Relaxed point defects in TeSr2MgGe (P63/mmc)

Each is one defect in a periodic cell, named by the atoms that it adds and removes. Nearby atoms may have rearranged, and its site needn't be the most stable one. Unless it was free, the lattice is the bulk crystal's, which may come from another functional.

One Te vacancy (Ge14Mg14Sr28Te13), relaxed in r2SCAN+rVV10:
69
Lattice="-9.2775 -8.0346 0 11.5969 -4.0173 0 0 0 16.6145" pbc="T T T"
Te 0.007 -8.057 0.001
Te 4.623 -8.052 -0.001
Te -4.662 -8.029 0.001
Te -2.303 -4 0.001
Te 2.313 -3.995 -0.001
Te 6.981 -4.023 -0.001
Sr -2.329 -9.374 1.94
Sr 2.318 -9.416 1.928
Sr 0.005 -5.364 1.94
Sr 4.639 -5.356 1.934
Sr -4.635 -5.348 1.94
Sr 9.314 -5.336 1.928
Sr 2.284 -1.317 1.928
Ge -0.006 -10.712 4.144
Mg -4.642 -8.033 4.147
Mg 0 -8.038 4.147
Mg 4.638 -8.033 4.145
Ge -6.955 -6.691 4.144
Ge -2.319 -6.695 4.147
Ge 2.32 -6.7 4.139
Ge 6.962 -6.693 4.139
Mg -2.317 -4.015 4.147
Mg 2.321 -4.018 4.145
Mg 6.957 -4.018 4.145
Ge 0.002 -2.683 4.144
Ge 4.634 -2.676 4.139
Mg 0 0 4.084
Sr -2.326 -9.372 6.372
Sr 2.32 -9.385 6.36
Sr -4.634 -5.351 6.372
Sr 0.002 -5.363 6.372
Sr 4.639 -5.356 6.37
Sr 9.287 -5.35 6.36
Sr 2.309 -1.334 6.36
Te -4.644 -8.033 8.308
Te 0.001 -8.04 8.308
Te 4.634 -8.039 8.307
Te -2.315 -4.013 8.308
Te 2.318 -4.012 8.307
Te 6.964 -4.019 8.307
Te 0 0 8.307
Sr -2.319 -6.695 10.244
Sr 2.317 -6.689 10.243
Sr 6.954 -6.701 10.243
Sr 4.645 -2.68 10.243
Sr 0.01 -10.718 10.255
Sr -6.968 -6.701 10.255
Sr 0 -2.667 10.255
Ge -2.315 -9.376 12.475
Ge 2.317 -9.368 12.47
Mg -4.638 -8.033 12.469
Mg -0.002 -8.034 12.469
Mg 4.636 -8.037 12.468
Ge -4.643 -5.359 12.475
Ge 0 -5.351 12.475
Ge 4.639 -5.356 12.467
Ge 9.274 -5.361 12.47
Mg -2.319 -4.019 12.469
Mg 2.319 -4.014 12.468
Mg 6.961 -4.019 12.468
Ge 2.325 -1.34 12.47
Mg 0 0 12.53
Sr 0.036 -10.735 14.686
Sr -6.995 -6.716 14.686
Sr -2.319 -6.695 14.68
Sr 2.314 -6.688 14.675
Sr 6.954 -6.704 14.675
Sr 4.648 -2.677 14.675
Sr 0.001 -2.636 14.686
